Relaxed structures: Pm-3m ScPt3(100) on Fd-3m CoAl2O4(100)

2 cells of ScPt3(100) on 1 of CoAl2O4(100), with [01-1] along [011]; the film is strained by +1.5% and +1.5% in the plane and −1.4% along its normal. The learned potential PET-MAD placed the film on the substrate, for up to three pairs of terminations. DFT then relaxed up to 6 Å on each side of the interface, with the rest of the substrate held and the rest of the film rigid, and the same atoms of each slab alone.

The interface (18 Al, 9 Co, 36 O, 18 Pt and 6 Sc atoms), relaxed in r2SCAN+rVV10:
87
Lattice="5.7049 0 0 0 5.7049 0 0 0 43.2" pbc="T T F"
O 1.215 5.287 6.595
O 4.208 3.502 7.085
Al 5.591 4.462 7.173
Co 2.369 5.655 7.984
Al 4.192 2.875 8.807
O 5.655 1.711 8.894
O 0.076 4.184 8.948
O 2.759 1.579 9.015
Al 1.321 2.836 9.234
O 2.737 4.114 9.172
Co 5.692 0.146 10.015
O 4.084 2.843 10.876
Al 2.868 1.418 11.036
O 1.577 2.819 11.021
Al 2.855 4.276 11.036
O 1.582 0.011 11.144
O 4.117 0.002 11.135
Co 5.626 2.852 12.052
O 2.852 1.263 12.933
O 2.852 4.442 12.933
Al 1.426 0 13.049
Al 4.279 0 13.049
O 0 1.263 13.165
O 0 4.442 13.165
Co 2.852 2.852 14.057
O 1.263 0 14.95
O 4.442 0 14.95
Al 0 1.426 15.066
Al 0 4.279 15.066
O 1.263 2.852 15.182
O 4.442 2.852 15.182
Co 2.852 0 16.075
O 0 1.59 16.967
O 0 4.115 16.967
Al 1.426 2.852 17.083
Al 4.279 2.852 17.083
O 2.852 1.59 17.199
O 2.852 4.115 17.199
Co 0 0 18.091
O 1.59 2.852 18.984
O 4.115 2.852 18.984
Al 2.852 1.426 19.1
Al 2.852 4.279 19.1
O 1.59 0 19.216
O 4.115 0 19.216
Co 0.001 2.8 20.11
O 2.851 1.261 21.011
O 2.849 4.439 20.995
Al 4.271 0.005 21.131
Al 1.441 5.697 21.12
O 0.001 4.44 21.176
O 0.019 1.226 21.268
Co 2.744 2.86 22.131
Al 5.686 4.198 22.99
O 4.432 5.621 23.037
O 1.294 5.633 23.106
Al 0.071 1.386 23.201
O 4.4 2.796 23.187
O 1.171 2.865 23.216
Co 2.876 5.642 24.353
Al 3.885 2.396 24.901
O 5.415 1.45 25
O 3.65 4.099 25.338
Pt 2.728 1.183 26.787
Sc 5.671 1.058 26.875
Sc 2.58 4.017 27.005
Pt 5.532 3.989 27.056
Pt 1.213 2.532 28.917
Pt 4.058 2.525 28.893
Pt 1.225 5.418 28.935
Pt 4.048 5.433 28.905
Sc 2.653 3.971 30.838
Pt 2.619 1.128 30.862
Sc 5.473 1.13 30.856
Pt 5.482 3.978 30.86
Pt 1.206 2.548 32.783
Pt 4.059 2.548 32.782
Pt 1.207 5.4 32.782
Pt 4.059 5.401 32.783
Pt 2.632 1.121 34.716
Pt 5.485 3.974 34.716
Sc 5.489 1.123 34.781
Sc 2.637 3.975 34.781
Pt 1.21 2.549 36.593
Pt 4.062 2.547 36.593
Pt 1.209 5.4 36.593
Pt 4.063 5.401 36.593

The strained slab of Pm-3m ScPt3(100) alone (18 Pt and 6 Sc atoms), relaxed in r2SCAN+rVV10:
24
Lattice="5.7049 0 0 0 5.7049 0 0 0 23.04" pbc="T T F"
Pt 2.631 1.108 6.779
Sc 5.484 1.108 6.76
Sc 2.631 3.96 6.76
Pt 5.484 3.961 6.779
Pt 1.205 2.534 8.665
Pt 4.058 2.534 8.665
Pt 1.205 5.386 8.665
Pt 4.058 5.387 8.665
Pt 2.631 1.108 10.611
Sc 5.484 1.108 10.61
Sc 2.631 3.96 10.61
Pt 5.484 3.96 10.611
Pt 1.205 2.534 12.542
Pt 4.058 2.534 12.541
Pt 1.205 5.386 12.541
Pt 4.057 5.387 12.542
Pt 2.631 1.107 14.474
Sc 5.488 1.109 14.54
Sc 2.635 3.961 14.54
Pt 5.483 3.96 14.474
Pt 1.209 2.535 16.351
Pt 4.06 2.533 16.352
Pt 1.208 5.386 16.352
Pt 4.061 5.387 16.351

The interface (18 Al, 9 Co, 36 O, 18 Pt and 6 Sc atoms), relaxed in r2SCAN+rVV10:
87
Lattice="5.7049 0 0 0 5.7049 0 0 0 43.2" pbc="T T F"
O 1.255 5.503 6.536
O 4.094 4.053 7.055
Al 5.629 4.783 7.202
Co 2.711 5.496 7.694
O 5.605 1.723 8.71
Al 4.186 2.963 8.749
O 2.789 1.593 8.864
O 0.092 4.169 8.878
Al 1.334 2.791 9.1
O 2.704 4.104 9.114
Co 5.703 0.186 9.92
O 4.093 2.849 10.77
Al 2.878 1.41 10.909
O 1.567 2.779 10.908
Al 2.834 4.267 10.947
O 1.576 0.01 11.042
O 4.118 0 11.029
Co 5.631 2.852 11.951
O 2.852 1.263 12.829
O 2.852 4.442 12.829
Al 1.426 0 12.945
Al 4.279 0 12.945
O 0 1.263 13.06
O 0 4.442 13.06
Co 2.852 2.852 13.953
O 1.263 0 14.846
O 4.442 0 14.846
Al 0 1.426 14.962
Al 0 4.279 14.962
O 1.263 2.852 15.077
O 4.442 2.852 15.077
Co 2.852 0 15.97
O 0 1.59 16.863
O 0 4.115 16.863
Al 1.426 2.852 16.979
Al 4.279 2.852 16.979
O 2.852 1.59 17.094
O 2.852 4.115 17.094
Co 0 0 17.987
O 1.59 2.852 18.88
O 4.115 2.852 18.88
Al 2.852 1.426 18.996
Al 2.852 4.279 18.996
O 1.59 0 19.111
O 4.115 0 19.111
Co 0.001 2.862 19.988
O 2.851 1.275 20.913
O 2.851 4.432 20.916
Al 1.437 0.006 21.007
Al 4.256 5.697 21.021
O 5.673 1.247 21.075
O 5.694 4.46 21.102
Co 2.83 2.853 22.118
O 1.259 0.022 22.943
Al 0.011 1.452 22.907
O 4.475 0.009 22.956
O 1.153 2.822 22.994
Al 0.066 4.266 22.954
O 4.481 2.89 23.292
Co 2.836 0.015 24.206
O 2.477 4.016 24.993
Al 3.934 3.041 25.05
O 3.596 1.321 25.373
Sc 1.903 4.028 26.91
Sc 4.885 1.023 26.993
Pt 1.954 1.118 27.026
Pt 4.93 3.911 27.046
Pt 3.469 2.524 28.944
Pt 3.48 5.362 28.939
Pt 0.632 2.503 28.985
Pt 0.641 5.395 28.971
Pt 2.079 1.097 30.922
Sc 4.903 1.101 30.893
Sc 2.075 3.946 30.899
Pt 4.936 3.956 30.9
Pt 0.64 2.528 32.834
Pt 3.493 2.527 32.834
Pt 0.641 5.38 32.834
Pt 3.493 5.38 32.834
Pt 2.066 1.101 34.767
Sc 4.923 1.103 34.832
Sc 2.071 3.955 34.832
Pt 4.919 3.953 34.767
Pt 0.644 2.528 36.644
Pt 3.496 2.527 36.644
Pt 0.643 5.379 36.644
Pt 3.497 5.381 36.644

The interface (18 Al, 9 Co, 36 O, 18 Pt and 6 Sc atoms), relaxed in r2SCAN+rVV10:
87
Lattice="5.7049 0 0 0 5.7049 0 0 0 43.2" pbc="T T F"
O 1.255 5.503 6.52
O 4.094 4.053 7.039
Al 5.629 4.783 7.186
Co 2.711 5.496 7.678
O 5.605 1.723 8.695
Al 4.186 2.963 8.733
O 2.789 1.593 8.848
O 0.092 4.169 8.862
Al 1.334 2.791 9.084
O 2.704 4.104 9.098
Co 5.703 0.186 9.904
O 4.093 2.849 10.754
Al 2.878 1.41 10.893
O 1.567 2.779 10.893
Al 2.834 4.267 10.931
O 1.576 0.01 11.025
O 4.118 0 11.013
Co 5.631 2.852 11.935
O 2.852 1.263 12.813
O 2.852 4.442 12.813
Al 1.426 0 12.929
Al 4.279 0 12.929
O 0 1.263 13.044
O 0 4.442 13.044
Co 2.852 2.852 13.937
O 1.263 0 14.83
O 4.442 0 14.83
Al 0 1.426 14.946
Al 0 4.279 14.946
O 1.263 2.852 15.061
O 4.442 2.852 15.061
Co 2.852 0 15.954
O 0 1.59 16.847
O 0 4.115 16.847
Al 1.426 2.852 16.963
Al 4.279 2.852 16.963
O 2.852 1.59 17.078
O 2.852 4.115 17.078
Co 0 0 17.971
O 1.59 2.852 18.864
O 4.115 2.852 18.864
Al 2.852 1.426 18.98
Al 2.852 4.279 18.98
O 1.59 0 19.095
O 4.115 0 19.095
Co 0.001 2.853 19.964
O 2.854 1.278 20.906
O 2.855 4.428 20.906
Al 1.432 0 20.983
Al 4.258 0.001 20.995
O 5.673 1.252 21.062
O 5.672 4.454 21.062
Co 2.875 2.853 22.145
O 1.239 0.001 22.884
O 4.506 0 22.936
Al 0.048 1.457 22.905
O 1.166 2.853 22.944
Al 0.048 4.249 22.905
O 4.516 2.853 23.38
Co 2.853 5.704 24.019
O 2.669 1.547 24.995
O 2.665 4.156 24.993
Al 3.819 2.853 25.141
Pt 2.044 1.339 26.966
Pt 5.001 1.43 26.95
Pt 5.001 4.269 26.95
Pt 2.045 4.36 26.966
Sc 0.682 2.849 28.832
Sc 3.558 5.702 28.846
Pt 3.511 2.849 28.859
Pt 0.754 5.702 28.919
Pt 2.147 1.429 30.833
Pt 4.983 1.428 30.794
Pt 2.147 4.269 30.833
Pt 4.983 4.27 30.794
Sc 0.712 2.849 32.748
Pt 3.567 2.849 32.749
Pt 0.715 5.702 32.749
Sc 3.564 5.701 32.748
Pt 2.141 1.425 34.719
Pt 4.993 1.424 34.719
Pt 2.14 4.276 34.719
Pt 4.994 4.277 34.719
Pt 3.565 2.851 36.624
Pt 0.713 5.703 36.624
Sc 0.714 2.851 36.682
Sc 3.566 5.703 36.682

The strained slab of Pm-3m ScPt3(100) alone (18 Pt and 6 Sc atoms), relaxed in r2SCAN+rVV10:
24
Lattice="5.7049 0 0 0 5.7049 0 0 0 23.04" pbc="T T F"
Pt 2.129 1.422 6.667
Pt 4.981 1.422 6.667
Pt 2.129 4.274 6.667
Pt 4.981 4.274 6.667
Sc 0.702 2.848 8.512
Pt 3.555 2.848 8.548
Pt 0.703 5.701 8.548
Sc 3.555 5.7 8.512
Pt 2.129 1.422 10.491
Pt 4.981 1.421 10.491
Pt 2.129 4.274 10.491
Pt 4.981 4.274 10.491
Sc 0.701 2.847 12.421
Pt 3.556 2.848 12.421
Pt 0.704 5.7 12.421
Sc 3.553 5.7 12.421
Pt 2.131 1.423 14.392
Pt 4.982 1.423 14.392
Pt 2.129 4.275 14.392
Pt 4.983 4.276 14.392
Pt 3.554 2.849 16.297
Pt 0.702 5.702 16.297
Sc 0.703 2.85 16.355
Sc 3.556 5.702 16.355
